Relaxed point defects in ZnP2 (P21/c)

Each is one defect in a periodic cell, named by the atoms that it adds and removes. Nearby atoms may have rearranged, and its site needn't be the most stable one. Unless it was free, the lattice is the bulk crystal's, which may come from another functional.

Cu in place of one Zn atom (CuP64Zn31, charge -1), relaxed in r2SCAN:
96
Lattice="7.1996 -7.2639 7.3599 7.1996 7.2639 7.3599 -10.4216 -7.2639 7.3584" pbc="T T T"
P 0.053 -1.744 2.907
P 1.403 -0.043 3.127
P -2.957 -3.769 4.121
Zn -1.69 -1.772 4.443
P 2.158 -3.096 5.255
Zn 2.276 -0.679 5.271
Zn -4.698 -4.319 5.706
Zn 4.108 -4.326 5.726
Zn 4.095 2.944 5.714
P 4.238 0.535 5.771
Zn -0.707 -5.421 6.58
P -0.758 -1.865 6.58
P 0.651 -3.512 6.818
P 0.555 -0.139 6.905
P -3.78 -7.119 7.799
P 5.055 -7.102 7.807
P 5.038 0.14 7.797
P 4.963 -3.771 7.895
P -3.87 -3.747 7.897
P 4.944 3.52 7.898
P -2.46 -5.397 8.126
Zn 6.297 -1.855 8.145
Zn -2.504 -1.839 8.126
P 6.347 1.868 8.132
P 6.381 -5.4 8.21
Zn 6.3 5.437 8.151
P 1.352 -7.795 8.947
P 1.341 -0.531 8.937
P -7.481 -7.797 8.963
Zn 1.497 -2.937 8.999
Zn -5.528 -6.566 9.39
Zn 3.319 -6.569 9.399
Zn 3.303 0.691 9.391
P -5.379 -4.159 9.457
P 3.444 -4.161 9.457
P 3.436 3.1 9.458
P -1.573 -9.031 10.263
Zn -1.526 -5.475 10.257
Cu 7.309 -5.467 10.263
P -1.571 -1.766 10.263
P 7.249 -1.792 10.264
Zn 7.298 1.786 10.258
P -0.165 -7.383 10.501
P -0.164 -0.117 10.503
P 8.639 -0.128 10.505
P 8.509 -3.563 10.589
P -0.253 -3.489 10.588
P 8.55 3.777 10.593
P -4.578 -11.037 11.484
P -4.577 -3.771 11.482
P 4.251 -3.792 11.486
P -4.67 -7.142 11.573
P 4.165 -7.124 11.58
P 4.151 0.113 11.575
P 5.609 -5.497 11.748
Zn -3.309 -9.051 11.822
P -3.261 -5.495 11.814
Zn -3.307 -1.784 11.823
Zn 5.51 -1.806 11.805
P 5.553 1.767 11.809
P 0.535 -10.368 12.622
P 0.543 -3.101 12.617
P 9.346 -3.102 12.596
Zn 0.679 -7.959 12.688
Zn 0.67 -0.693 12.694
Zn 9.499 -0.706 12.681
P 2.632 -6.726 13.128
Zn 2.51 -4.321 13.059
P 2.634 0.535 13.126
P 11.446 0.534 13.136
Zn -2.324 -5.421 13.947
Zn 6.471 -5.423 13.896
P 6.442 -1.872 13.943
Zn -2.36 -12.69 13.971
P -2.374 -9.135 13.952
P -2.373 -1.864 13.953
P -0.97 -10.787 14.185
P -0.964 -3.514 14.18
P 7.85 -3.523 14.169
P -1.059 -7.41 14.279
P -1.059 -0.139 14.286
P 7.756 -0.147 14.277
P 3.425 -7.118 15.155
P 3.327 -3.747 15.255
P 4.742 -5.392 15.479
Zn 4.693 -1.843 15.487
P -0.268 -7.806 16.309
Zn -0.167 -10.223 16.395
Zn -0.134 -2.929 16.371
Zn 8.678 -2.941 16.351
Zn 1.686 -6.571 16.748
P 1.821 -4.162 16.818
Zn 5.667 -5.476 17.614
P 6.943 -3.492 17.951
P 2.528 -7.144 18.93
P 3.937 -5.497 19.176

Cu in place of one Zn atom (CuP64Zn31, charge +1), relaxed in r2SCAN:
96
Lattice="7.1996 -7.2639 7.3599 7.1996 7.2639 7.3599 -10.4216 -7.2639 7.3584" pbc="T T T"
P 0.077 -1.783 2.912
P 1.405 -0.069 3.132
P -2.967 -3.765 4.122
Zn -1.683 -1.796 4.441
P 2.166 -3.099 5.277
Zn 2.29 -0.684 5.296
Zn -4.697 -4.329 5.717
Zn 4.107 -4.332 5.726
Zn 4.108 2.935 5.714
P 4.246 0.53 5.765
Zn -0.703 -5.42 6.588
P -0.751 -1.854 6.582
P 0.644 -3.51 6.824
P 0.563 -0.14 6.914
P -3.771 -7.129 7.8
P 5.053 -7.142 7.818
P 5.03 0.127 7.798
P -3.854 -3.759 7.902
P 4.986 -3.778 7.923
P 4.958 3.5 7.9
P -2.456 -5.414 8.136
Zn -2.498 -1.857 8.135
Zn 6.307 -1.843 8.149
P 6.348 1.839 8.142
P 6.356 -5.442 8.238
Zn 6.312 5.402 8.151
P -7.459 -7.797 8.983
P 1.348 -7.802 8.955
Zn 1.483 -2.937 9.007
P 1.345 -0.532 8.951
Zn -5.506 -6.57 9.397
Zn 3.295 -6.575 9.395
P 3.429 -4.165 9.445
Zn 3.3 0.692 9.391
P -5.37 -4.164 9.46
P 3.441 3.095 9.454
P -1.559 -9.047 10.271
Zn -1.514 -5.481 10.268
Cu 7.325 -5.465 10.283
P -1.56 -1.789 10.271
P 7.267 -1.802 10.277
Zn 7.307 1.783 10.27
P -0.164 -7.39 10.513
P -0.17 -0.129 10.511
P 8.644 -0.13 10.518
P 8.531 -3.558 10.604
P -0.243 -3.503 10.607
P 8.578 3.756 10.606
P -4.575 -11.024 11.489
P -4.57 -3.771 11.487
P 4.241 -3.76 11.471
P -4.648 -7.14 11.582
P 4.19 -7.131 11.571
P 4.159 0.126 11.572
P 5.583 -5.454 11.735
Zn -3.303 -9.048 11.827
P -3.252 -5.485 11.825
Zn -3.298 -1.799 11.831
Zn 5.507 -1.782 11.809
P 5.551 1.785 11.813
P 0.548 -10.374 12.636
P 0.551 -3.108 12.635
P 9.362 -3.107 12.614
Zn 0.698 -7.971 12.694
Zn 0.696 -0.705 12.696
Zn 9.506 -0.71 12.694
P 2.651 -6.737 13.117
Zn 2.5 -4.332 13.07
P 2.644 0.53 13.129
P 11.453 0.525 13.143
Zn 6.514 -5.428 13.905
P 6.455 -1.85 13.943
Zn -2.309 -12.702 14.011
P -2.355 -9.111 13.959
Zn -2.312 -5.426 13.96
P -2.349 -1.852 13.962
P -0.969 -10.775 14.196
P -0.961 -3.516 14.198
P 7.847 -3.512 14.171
P -1.034 -7.402 14.298
P -1.033 -0.142 14.305
P 7.766 -0.133 14.282
P 3.43 -7.143 15.15
P 3.362 -3.757 15.259
P 4.742 -5.432 15.477
Zn 4.704 -1.837 15.493
P -0.255 -7.808 16.331
Zn -0.139 -10.218 16.4
Zn -0.11 -2.928 16.383
Zn 8.69 -2.945 16.366
Zn 1.69 -6.568 16.758
P 1.841 -4.162 16.814
Zn 5.689 -5.474 17.636
P 6.953 -3.499 17.966
P 2.557 -7.144 18.957
P 3.93 -5.472 19.21

Cu in place of one Zn atom (CuP64Zn31, atomic moments summing to 0.6 μB), relaxed in r2SCAN:
96
Lattice="7.1996 -7.2639 7.3599 7.1996 7.2639 7.3599 -10.4216 -7.2639 7.3584" pbc="T T T"
P 0.064 -1.764 2.911
P 1.411 -0.063 3.133
P -2.963 -3.769 4.125
Zn -1.682 -1.79 4.446
P 2.16 -3.097 5.268
Zn 2.285 -0.683 5.289
Zn -4.697 -4.324 5.715
Zn 4.107 -4.328 5.726
Zn 4.104 2.938 5.715
P 4.243 0.532 5.771
Zn -0.709 -5.421 6.585
P -0.758 -1.865 6.585
P 0.647 -3.514 6.823
P 0.559 -0.146 6.91
P -3.774 -7.124 7.802
P 5.051 -7.129 7.814
P 5.036 0.135 7.799
P -3.865 -3.753 7.902
P 4.972 -3.77 7.915
P 4.947 3.508 7.901
P -2.458 -5.403 8.132
Zn -2.502 -1.852 8.134
P 6.349 1.856 8.138
P 6.359 -5.423 8.23
Zn 6.306 -1.844 8.151
Zn 6.308 5.411 8.154
P 1.342 -0.531 8.945
P -7.468 -7.796 8.973
P 1.346 -7.802 8.95
Zn 1.48 -2.938 9.004
Zn -5.513 -6.569 9.396
Zn 3.3 -6.574 9.394
Zn 3.303 0.691 9.391
P -5.375 -4.162 9.462
P 3.431 -4.163 9.451
P 3.438 3.096 9.46
P -1.569 -9.034 10.268
Zn -1.523 -5.478 10.262
Cu 7.326 -5.463 10.276
P -1.569 -1.774 10.267
P 7.256 -1.787 10.274
Zn 7.298 1.786 10.265
P -0.164 -7.385 10.509
P -0.167 -0.122 10.508
P 8.645 -0.123 10.513
P -0.253 -3.494 10.598
P 8.523 -3.548 10.597
P 8.565 3.767 10.601
P -4.576 -11.028 11.487
P -4.572 -3.772 11.487
P 4.244 -3.77 11.476
P -4.66 -7.142 11.58
P 4.177 -7.133 11.57
P 4.151 0.12 11.574
P 5.589 -5.472 11.732
Zn -3.303 -9.047 11.827
P -3.255 -5.492 11.82
Zn -3.298 -1.795 11.831
Zn 5.51 -1.786 11.811
P 5.552 1.773 11.813
P 0.542 -10.371 12.629
P 0.546 -3.104 12.625
P 9.356 -3.104 12.605
Zn 0.687 -7.964 12.691
Zn 0.683 -0.697 12.694
Zn 9.498 -0.706 12.688
P 2.645 -6.733 13.119
Zn 2.503 -4.326 13.066
P 2.639 0.533 13.132
P 11.449 0.529 13.143
Zn 6.503 -5.43 13.898
P 6.446 -1.865 13.946
Zn -2.325 -12.699 13.998
P -2.366 -9.126 13.957
Zn -2.321 -5.425 13.954
P -2.363 -1.865 13.96
P -0.966 -10.78 14.193
P -0.96 -3.519 14.19
P 7.852 -3.517 14.17
P -1.047 -7.407 14.289
P -1.045 -0.146 14.296
P 7.758 -0.142 14.28
P 3.425 -7.132 15.152
P 3.345 -3.752 15.257
P 4.741 -5.415 15.473
Zn 4.701 -1.839 15.493
P -0.261 -7.804 16.32
Zn -0.15 -10.216 16.398
Zn -0.124 -2.929 16.376
Zn 8.683 -2.945 16.361
Zn 1.688 -6.569 16.756
P 1.831 -4.162 16.817
Zn 5.681 -5.473 17.626
P 6.946 -3.492 17.959
P 2.544 -7.147 18.949
P 3.931 -5.484 19.199

Li in place of one Zn atom (LiP32Zn15, charge +1), loosely relaxed in r2SCAN:
48
Lattice="7.1996 0 7.3599 1.611 7.2639 -7.3591 -1.611 7.2639 7.3591" pbc="T T T"
P 1.628 5.526 -4.476
Zn 1.654 9.099 -4.363
P 3.015 7.176 -4.204
Zn 3.889 6.574 -2.039
P 5.857 7.803 -1.63
P 0.876 5.382 -0.776
Zn 1.026 9.079 -0.806
P 0.844 12.695 -0.796
Zn 0.905 1.857 -0.696
P 2.282 3.737 -0.567
P 2.232 11.052 -0.477
P 2.182 7.111 -0.391
P 6.623 7.444 0.415
P 2.995 6.745 1.604
Li 3.184 4.232 1.667
Zn 3.089 11.622 1.663
Zn 4.881 8.032 1.985
P 5.056 10.412 2.038
P 0.059 5.476 2.89
Zn 0.151 9.066 2.993
P 1.453 7.143 3.109
P 1.338 11.074 3.188
P 1.358 3.753 3.283
P 5.951 3.491 4.073
P 5.818 10.796 4.076
P 5.734 7.393 4.183
Zn 7.139 5.521 4.473
P 7.073 9.062 4.542
P 2.098 11.444 5.212
P 2.113 4.157 5.285
Zn 2.247 6.554 5.306
Zn 4.016 10.191 5.54
Zn 4.094 2.945 5.661
P 4.192 7.79 5.704
P 0.549 7.149 6.915
P 4.919 10.976 7.628
P 4.983 7.333 7.696
P 4.967 3.54 7.845
Zn 6.36 5.413 8.122
Zn 6.34 12.799 8.113
P 6.334 1.88 8.187
P 5.875 9.22 8.426
P 1.278 6.75 8.951
Zn 3.303 7.707 9.385
P 3.888 10.094 9.382
P 4.176 7.369 11.577
Zn 5.534 5.473 11.79
P 5.582 9.018 11.894

Li in place of one Zn atom (LiP64Zn31, charge -1), relaxed in r2SCAN:
96
Lattice="7.1996 -7.2639 7.3599 7.1996 7.2639 7.3599 -10.4216 -7.2639 7.3584" pbc="T T T"
P 0.041 -1.761 2.908
P 1.444 -0.108 3.141
P -2.975 -3.772 4.123
Zn -1.702 -1.792 4.458
P 2.156 -3.099 5.258
Zn 2.299 -0.691 5.32
Zn -4.714 -4.313 5.726
Zn 4.111 -4.332 5.712
Zn 4.111 2.945 5.688
P 4.255 0.532 5.775
Zn -0.705 -5.438 6.569
P -0.763 -1.867 6.589
P 0.646 -3.519 6.816
P 0.555 -0.145 6.914
P -3.768 -7.125 7.795
P 5.041 -7.118 7.796
P 5.051 0.139 7.803
P -3.851 -3.772 7.911
P 4.953 -3.745 7.895
P 4.943 3.516 7.888
P -2.434 -5.415 8.118
P 6.359 -5.396 8.126
Zn -2.518 -1.851 8.134
Zn 6.339 -1.846 8.143
P 6.355 1.873 8.132
Zn 6.305 5.423 8.136
P -7.46 -7.785 8.945
P 1.352 -7.798 8.943
P 1.35 -0.53 8.944
Zn 1.483 -2.937 9.003
Zn 3.303 -6.568 9.388
Zn -5.5 -6.535 9.393
P -5.363 -4.157 9.449
Zn 3.309 0.7 9.389
P 3.44 -4.162 9.453
P 3.435 3.108 9.452
P -1.571 -9.03 10.258
Zn -1.526 -5.484 10.258
Zn 7.287 -5.452 10.268
P -1.573 -1.766 10.263
P 7.244 -1.771 10.279
Zn 7.285 1.785 10.265
P -0.159 -7.385 10.501
P -0.165 -0.119 10.499
P 8.642 -0.103 10.498
P -0.258 -3.49 10.592
P 8.543 -3.501 10.632
P 8.552 3.775 10.593
P -4.568 -11.035 11.484
P -4.558 -3.797 11.457
P 4.235 -3.776 11.481
P -4.659 -7.153 11.575
P 4.133 -7.149 11.577
P 4.138 0.119 11.578
Zn -3.297 -9.053 11.836
P -3.248 -5.509 11.822
P 5.543 -5.507 11.808
Zn -3.324 -1.802 11.81
Zn 5.509 -1.784 11.812
P 5.542 1.772 11.805
P 0.524 -10.379 12.597
P 0.536 -3.102 12.622
P 9.33 -3.123 12.63
Zn 0.664 -7.974 12.696
Zn 0.677 -0.693 12.688
Zn 9.492 -0.717 12.667
P 2.621 -6.741 13.135
Zn 2.491 -4.334 13.068
P 2.629 0.54 13.132
P 11.442 0.525 13.124
Zn -2.318 -12.665 13.923
P -2.355 -9.143 13.945
Zn -2.324 -5.438 13.938
Zn 6.48 -5.424 13.939
P -2.377 -1.863 13.942
P 6.441 -1.872 13.949
P -0.944 -10.792 14.152
P -0.976 -3.517 14.18
P 7.841 -3.523 14.206
P -1.064 -7.395 14.285
P 7.763 -0.153 14.27
P -1.064 -0.139 14.276
P 3.406 -7.125 15.167
P 3.34 -3.747 15.247
P 4.732 -5.409 15.481
Zn 4.698 -1.837 15.489
P -0.275 -7.753 16.303
Li -0.136 -10.187 16.372
Zn -0.129 -2.927 16.361
Zn 8.677 -2.938 16.363
Zn 1.647 -6.537 16.742
P 1.835 -4.142 16.814
Zn 5.672 -5.473 17.611
P 6.946 -3.493 17.924
P 2.523 -7.149 18.914
P 3.933 -5.508 19.164

Bi in place of one P atom (BiP31Zn16, charge -2), loosely relaxed in r2SCAN:
48
Lattice="7.1996 0 7.3599 1.611 7.2639 -7.3591 -1.611 7.2639 7.3591" pbc="T T T"
Zn 1.662 8.985 -4.467
P 1.657 5.475 -4.432
P 3.05 7.123 -4.172
Zn 3.912 6.554 -2.027
P 5.93 7.663 -1.598
Zn 0.889 1.819 -0.765
P 0.84 5.389 -0.776
Zn 0.83 9.048 -0.759
P 0.786 12.648 -0.744
P 2.254 3.738 -0.522
P 2.166 7.114 -0.476
P 2.072 10.961 -0.293
P 6.615 7.362 0.497
Zn 3.129 4.336 1.587
P 2.951 6.721 1.581
Zn 3.09 11.607 1.715
Zn 4.872 7.985 2.021
P 5.065 3.091 2.099
P 5.068 10.373 2.076
P 0.02 5.491 2.833
P 1.289 3.729 2.929
Zn 0.107 9.032 2.86
P 1.435 7.126 3.118
P 1.372 11.026 3.254
P 5.908 3.438 4.141
P 5.835 10.742 4.132
P 5.73 7.388 4.179
Zn 7.11 5.477 4.464
P 7.148 9.022 4.456
Bi 2.314 4.154 5.296
Zn 2.246 6.792 5.321
P 2.137 11.422 5.285
Zn 4.121 10.225 5.711
Zn 4.391 2.716 5.759
P 4.244 7.857 5.752
P 0.522 7.105 6.921
P 4.954 7.404 7.807
P 4.993 3.476 7.88
P 4.938 10.767 7.871
P 6.351 1.793 8.145
Zn 6.254 5.458 8.095
P 6.304 9.094 8.138
Zn 6.275 12.686 8.179
P 1.32 6.725 8.97
Zn 3.258 7.966 9.392
P 4.193 7.326 11.518
Zn 5.557 5.426 11.806
P 5.602 8.971 11.797

Bi in place of one P atom (BiP63Zn32), relaxed in r2SCAN:
96
Lattice="7.1996 -7.2639 7.3599 7.1996 7.2639 7.3599 -10.4216 -7.2639 7.3584" pbc="T T T"
P 0.039 -1.762 2.907
P 1.445 -0.113 3.142
P -2.963 -3.781 4.115
Zn -1.698 -1.793 4.46
P 2.145 -3.098 5.266
Zn 2.274 -0.69 5.325
Zn -4.697 -4.332 5.712
Zn 4.128 -4.281 5.706
P 4.301 0.425 5.771
Zn 4.395 2.737 5.764
Zn -0.745 -5.4 6.589
P -0.768 -1.863 6.592
P 0.638 -3.511 6.828
P 0.547 -0.138 6.923
P -3.793 -7.116 7.807
P 5.006 -7.13 7.773
P 5.06 0.101 7.815
P -3.877 -3.754 7.906
P 4.953 -3.759 7.899
P 5.014 3.482 7.923
P -2.473 -5.397 8.136
P 6.335 -5.431 8.112
Zn 6.308 -1.854 8.121
Zn -2.516 -1.845 8.139
P 6.389 1.816 8.15
Zn 6.31 5.43 8.133
P -7.462 -7.8 8.95
P 1.358 -0.537 8.942
P 1.363 -7.803 8.951
Zn 1.486 -2.942 9.008
Zn -5.51 -6.574 9.406
Zn 3.303 -6.565 9.396
Zn 3.313 0.684 9.395
P 3.451 3.089 9.442
P -5.374 -4.171 9.478
P 3.441 -4.165 9.457
Zn -1.484 -5.491 10.241
Zn 7.244 -5.505 10.234
P 7.212 -1.751 10.229
P -1.546 -9.049 10.259
P -1.561 -1.767 10.261
Zn 7.286 1.798 10.27
P 8.479 -3.517 10.368
P -0.147 -7.396 10.498
P -0.152 -0.122 10.499
P 8.618 -0.104 10.466
P -0.248 -3.493 10.599
P 8.552 3.775 10.598
P -4.558 -11.042 11.47
P -4.477 -3.815 11.476
P 4.232 -3.776 11.487
P -4.609 -7.204 11.561
P 4.141 -7.152 11.581
P 4.155 0.104 11.579
Zn -3.259 -9.094 11.812
P -3.196 -5.56 11.798
P 5.544 -5.5 11.818
Zn -3.289 -1.786 11.822
Zn 5.52 -1.806 11.822
P 5.55 1.762 11.811
P 0.552 -10.373 12.627
P 0.545 -3.102 12.625
Zn 0.691 -7.975 12.68
Bi 9.566 -3.041 12.658
Zn 0.685 -0.699 12.686
Zn 9.401 -0.376 12.677
P 2.625 -6.736 13.132
Zn 2.495 -4.33 13.075
P 2.638 0.528 13.13
P 11.45 0.597 13.115
Zn -2.324 -12.693 13.944
Zn -2.303 -5.445 13.942
P -2.357 -9.147 13.95
Zn 6.433 -5.45 13.965
P -2.367 -1.867 13.952
P 6.393 -1.847 13.973
P -0.947 -10.795 14.17
P -0.965 -3.522 14.181
P -1.045 -7.42 14.27
P -1.052 -0.147 14.28
P 7.698 -0.115 14.316
P 7.694 -3.54 14.358
P 3.393 -7.138 15.167
P 3.326 -3.755 15.259
P 4.706 -5.425 15.505
Zn 4.663 -1.83 15.508
Zn -0.121 -10.2 16.32
P -0.265 -7.794 16.301
Zn 8.671 -2.95 16.422
Zn -0.135 -2.943 16.368
Zn 1.67 -6.561 16.755
P 1.818 -4.166 16.815
Zn 5.68 -5.486 17.617
P 6.956 -3.51 17.979
P 2.526 -7.151 18.929
P 3.943 -5.508 19.169

Rh in place of one P atom (P31RhZn16, charge -2), loosely relaxed in r2SCAN:
48
Lattice="7.1996 0 7.3599 1.611 7.2639 -7.3591 -1.611 7.2639 7.3591" pbc="T T T"
P 1.613 5.515 -4.563
Zn 1.655 9.071 -4.465
P 3.007 7.159 -4.209
Zn 3.818 6.598 -2.005
P 5.813 7.82 -1.597
Zn 0.877 1.795 -0.759
P 0.774 5.369 -0.773
Zn 0.778 9.337 -0.8
Rh 1.553 12.101 -0.702
P 2.202 3.734 -0.533
P 2.041 7.143 -0.452
P 2.893 10.272 -0.472
P 6.648 7.374 0.402
Zn 3.05 4.33 1.63
P 2.89 6.749 1.561
Zn 2.984 11.64 1.574
Zn 4.876 7.976 1.995
P 5.033 3.12 2.078
P 4.974 10.396 2.11
Zn 0.058 9.059 2.885
P -0.041 5.488 2.986
P 1.396 7.143 3.14
P 1.332 3.789 3.204
P 1.316 11.063 3.224
P 5.864 3.493 4.089
P 5.803 10.78 4.127
P 5.708 7.39 4.213
Zn 7.112 5.492 4.411
P 7.101 9.058 4.443
P 2.157 4.197 5.208
P 2.087 11.444 5.263
Zn 2.16 6.626 5.379
Zn 4.114 2.994 5.663
Zn 4.067 10.214 5.707
P 4.189 7.785 5.77
P 0.43 7.056 6.93
P 4.983 7.41 7.808
Zn 6.594 12.673 7.784
P 4.884 3.524 7.895
P 4.929 10.817 7.878
P 6.3 1.883 8.12
P 6.289 9.142 8.122
Zn 6.249 5.426 8.184
P 1.298 6.81 8.952
Zn 3.273 7.969 9.43
P 4.136 7.346 11.617
P 5.536 9.027 11.818
Zn 5.559 5.457 12.206

Rh in place of one P atom (P31RhZn16), loosely relaxed in r2SCAN:
48
Lattice="7.1996 0 7.3599 1.611 7.2639 -7.3591 -1.611 7.2639 7.3591" pbc="T T T"
P 1.671 5.503 -4.458
Zn 1.72 9.074 -4.501
P 3.064 7.164 -4.223
Zn 3.888 6.569 -2.04
P 5.875 7.729 -1.603
Zn 0.898 1.839 -0.788
P 0.852 5.415 -0.771
Zn 0.9 9.121 -0.778
P 0.876 12.639 -0.774
P 2.239 3.756 -0.527
P 2.266 11.001 -0.521
P 2.17 7.141 -0.446
P 6.658 7.398 0.424
Zn 3.126 4.357 1.642
P 2.969 6.76 1.577
Zn 3.105 11.604 1.644
Zn 4.923 7.971 2.021
P 5.065 3.104 2.069
P 5.052 10.366 2.085
P 0.069 5.466 2.897
Zn 0.106 9.056 2.879
P 1.455 7.156 3.13
P 1.378 3.762 3.187
P 1.365 11.049 3.235
P 5.871 3.493 4.089
P 5.853 10.757 4.108
P 5.777 7.392 4.203
P 7.183 9.045 4.435
Zn 7.123 5.478 4.454
Rh 2.164 4.101 5.24
Zn 2.3 6.64 5.321
P 2.152 11.438 5.275
Zn 4.203 2.845 5.709
Zn 4.113 10.224 5.701
P 4.268 7.821 5.762
P 0.553 7.135 6.919
P 5.04 7.415 7.79
P 4.946 3.532 7.892
P 4.967 10.783 7.88
P 6.348 1.874 8.104
Zn 6.301 5.441 8.129
P 6.359 9.128 8.119
Zn 6.325 12.693 8.131
P 1.355 6.757 8.945
Zn 3.309 7.971 9.376
P 4.164 7.369 11.55
Zn 5.523 5.469 11.81
P 5.563 9.031 11.792

Rh in place of one P atom (P31RhZn16, charge -1, atomic moments summing to 0.4 μB), loosely relaxed in r2SCAN:
48
Lattice="7.1996 0 7.3599 1.611 7.2639 -7.3591 -1.611 7.2639 7.3591" pbc="T T T"
P 1.667 5.488 -4.459
Zn 1.703 9.068 -4.463
P 3.051 7.153 -4.201
Zn 3.892 6.574 -2.023
P 5.884 7.725 -1.59
Zn 0.889 1.837 -0.777
P 0.837 5.428 -0.786
Zn 0.881 9.131 -0.751
P 0.861 12.644 -0.788
P 2.22 3.766 -0.518
P 2.258 11.007 -0.502
P 2.164 7.148 -0.443
P 6.655 7.391 0.46
P 2.955 6.751 1.586
Zn 3.086 4.337 1.67
Zn 3.092 11.597 1.656
Zn 4.918 7.966 2.018
P 5.051 3.11 2.079
P 5.049 10.358 2.07
P 0.041 5.478 2.862
Zn 0.086 9.055 2.893
P 1.437 7.15 3.13
P 1.333 3.778 3.218
P 1.363 11.04 3.255
P 5.845 3.493 4.125
P 5.832 10.756 4.104
P 5.757 7.399 4.197
Zn 7.106 5.486 4.437
P 7.16 9.048 4.458
Rh 2.173 4.011 5.265
Zn 2.29 6.53 5.324
P 2.146 11.432 5.294
Zn 4.116 10.212 5.705
Zn 4.251 2.803 5.753
P 4.234 7.811 5.767
P 0.55 7.131 6.91
P 4.988 7.423 7.806
P 4.967 3.522 7.872
P 4.954 10.781 7.875
P 6.353 1.863 8.131
Zn 6.277 5.456 8.104
P 6.33 9.117 8.139
Zn 6.319 12.688 8.126
P 1.325 6.748 8.954
Zn 3.266 7.989 9.378
P 4.154 7.379 11.525
Zn 5.507 5.476 11.792
P 5.547 9.036 11.803

In in place of one P atom (InP31Zn16, charge -2), relaxed in r2SCAN:
48
Lattice="7.1996 0 7.3599 1.611 7.2639 -7.3591 -1.611 7.2639 7.3591" pbc="T T T"
Zn 1.669 9.037 -4.461
P 1.659 5.493 -4.438
P 3.045 7.151 -4.2
Zn 3.904 6.602 -2.034
P 5.913 7.741 -1.609
Zn 0.889 1.82 -0.758
P 0.841 5.414 -0.772
Zn 0.821 9.103 -0.737
P 0.809 12.672 -0.738
P 2.25 3.754 -0.552
P 2.154 7.149 -0.458
P 2.108 10.974 -0.371
P 6.607 7.364 0.464
Zn 3.087 4.326 1.594
P 2.957 6.757 1.567
Zn 3.061 11.575 1.673
Zn 4.889 8.007 2.011
P 5.043 3.107 2.125
P 5.074 10.393 2.056
P 0.037 5.516 2.828
Zn 0.109 9.034 2.876
P 1.283 3.747 2.972
P 1.46 7.152 3.127
P 1.366 11.036 3.264
P 5.852 10.771 4.096
P 5.913 3.441 4.157
P 5.725 7.401 4.204
Zn 7.102 5.48 4.459
P 7.144 9.04 4.459
In 2.284 4.126 5.269
Zn 2.313 6.654 5.334
P 2.142 11.451 5.272
Zn 4.304 2.813 5.744
P 4.213 7.902 5.744
Zn 4.135 10.284 5.714
P 0.561 7.131 6.923
P 4.93 7.411 7.766
P 5.044 3.467 7.871
P 4.949 10.777 7.921
P 6.358 1.769 8.148
Zn 6.255 5.476 8.109
P 6.287 9.074 8.151
Zn 6.291 12.704 8.161
P 1.326 6.746 8.964
Zn 3.267 7.981 9.403
P 4.2 7.33 11.531
Zn 5.589 5.441 11.81
P 5.604 8.977 11.801

In in place of one P atom (InP31Zn16), loosely relaxed in r2SCAN:
48
Lattice="7.1996 0 7.3599 1.611 7.2639 -7.3591 -1.611 7.2639 7.3591" pbc="T T T"
P 1.701 5.501 -4.577
Zn 1.708 9.058 -4.474
P 3.081 7.16 -4.267
Zn 3.885 6.586 -2.048
P 5.838 7.833 -1.609
Zn 0.929 1.864 -0.778
P 0.848 5.41 -0.79
Zn 0.919 9.102 -0.809
In 0.877 12.59 -0.754
P 2.247 3.773 -0.543
P 2.525 10.755 -0.486
P 2.153 7.12 -0.445
P 6.586 7.476 0.431
Zn 3.086 4.32 1.649
P 2.931 6.73 1.591
Zn 3.145 11.631 1.645
Zn 4.862 7.985 2.025
P 5.023 3.068 2.111
P 5.048 10.354 2.061
Zn 0.109 9.055 2.874
P 0.045 5.473 2.997
P 1.452 7.149 3.175
P 1.387 11.038 3.201
P 1.381 3.763 3.263
P 5.908 3.484 4.095
P 5.795 10.69 4.093
P 5.785 7.372 4.187
Zn 7.168 5.473 4.394
P 7.178 9.028 4.436
P 2.137 11.445 5.248
P 2.244 4.139 5.261
Zn 2.341 6.541 5.351
Zn 4.188 2.971 5.668
Zn 4.058 10.157 5.693
P 4.297 7.755 5.762
P 0.74 7.318 6.932
P 5.079 7.423 7.807
P 4.967 3.53 7.887
P 4.873 10.751 7.881
P 6.367 1.876 8.116
P 6.374 9.174 8.109
Zn 6.011 12.726 8.138
Zn 6.327 5.439 8.17
P 1.416 6.777 8.94
Zn 3.33 7.971 9.405
P 4.136 7.42 11.577
Zn 5.268 5.436 11.659
P 5.594 9.022 11.808

In in place of one P atom (InP31Zn16, charge -1, atomic moments summing to 0.5 μB), loosely relaxed in r2SCAN:
48
Lattice="7.1996 0 7.3599 1.611 7.2639 -7.3591 -1.611 7.2639 7.3591" pbc="T T T"
P 1.66 5.496 -4.454
Zn 1.669 9.027 -4.467
P 3.048 7.151 -4.205
Zn 3.893 6.583 -2.031
P 5.879 7.763 -1.615
Zn 0.898 1.822 -0.762
P 0.846 5.403 -0.774
P 0.814 12.641 -0.755
Zn 0.834 9.084 -0.743
P 2.254 3.748 -0.547
P 2.156 7.135 -0.446
P 2.113 10.954 -0.352
P 6.61 7.375 0.431
Zn 3.083 4.322 1.599
P 2.957 6.742 1.576
Zn 3.059 11.574 1.691
Zn 4.898 7.978 2.021
P 5.041 3.105 2.111
P 5.059 10.37 2.071
P 0.018 5.514 2.83
Zn 0.111 9.042 2.874
P 1.267 3.744 2.97
P 1.447 7.141 3.134
P 1.362 11.039 3.269
P 5.933 3.454 4.116
P 5.859 10.76 4.095
P 5.74 7.39 4.215
Zn 7.12 5.483 4.454
P 7.154 9.031 4.459
In 2.258 4.145 5.258
Zn 2.289 6.757 5.336
P 2.14 11.445 5.276
Zn 4.132 10.286 5.709
Zn 4.353 2.881 5.755
P 4.235 7.895 5.752
P 0.541 7.108 6.931
P 4.948 7.409 7.772
P 5.03 3.481 7.921
P 4.949 10.776 7.916
P 6.361 1.775 8.143
Zn 6.264 5.478 8.097
P 6.299 9.083 8.14
Zn 6.295 12.699 8.138
P 1.334 6.736 8.967
Zn 3.269 7.978 9.402
P 4.177 7.345 11.551
Zn 5.561 5.446 11.805
P 5.606 8.977 11.802
